Relaxed crystal structures

HfNb2P (Cmcm), relaxed in r2SCAN:
{"group": "Cmcm", "cell": {"a": 3.509, "b": 9.904, "c": 8.015}, "sites": [["Hf", "4c", 0, 0.0422, 0.25], ["Nb", "8f", 0, 0.351, 0.0534], ["P", "4c", 0, 0.7545, 0.25]]}

HfNb2P (I-4), relaxed in r2SCAN:
{"group": "I-4", "cell": {"a": 10.36, "c": 5.141}, "sites": [["Nb", "8g", 0.0834, 0.1002, 0.2385], ["Hf", "8g", 0.357, 0.0226, 0.9877], ["Nb", "8g", 0.1833, 0.2153, 0.7389], ["P", "8g", 0.2892, 0.0359, 0.48]]}

Y2PPo (R-3m), relaxed in r2SCAN:
{"group": "R-3m", "cell": {"a": 4.16, "c": 21.602}, "sites": [["Y", "6c", 0, 0, 0.2657], ["P", "3a", 0, 0, 0], ["Po", "3b", 0, 0, 0.5]]}

Y2PPo (I41/amd), relaxed in r2SCAN:
{"group": "I4_1/amd", "origin": 1, "cell": {"a": 6.029, "c": 12.039}, "sites": [["P", "4a", 0, 0, 0], ["Po", "4b", 0, 0, 0.5], ["Y", "8e", 0, 0, 0.2269]]}
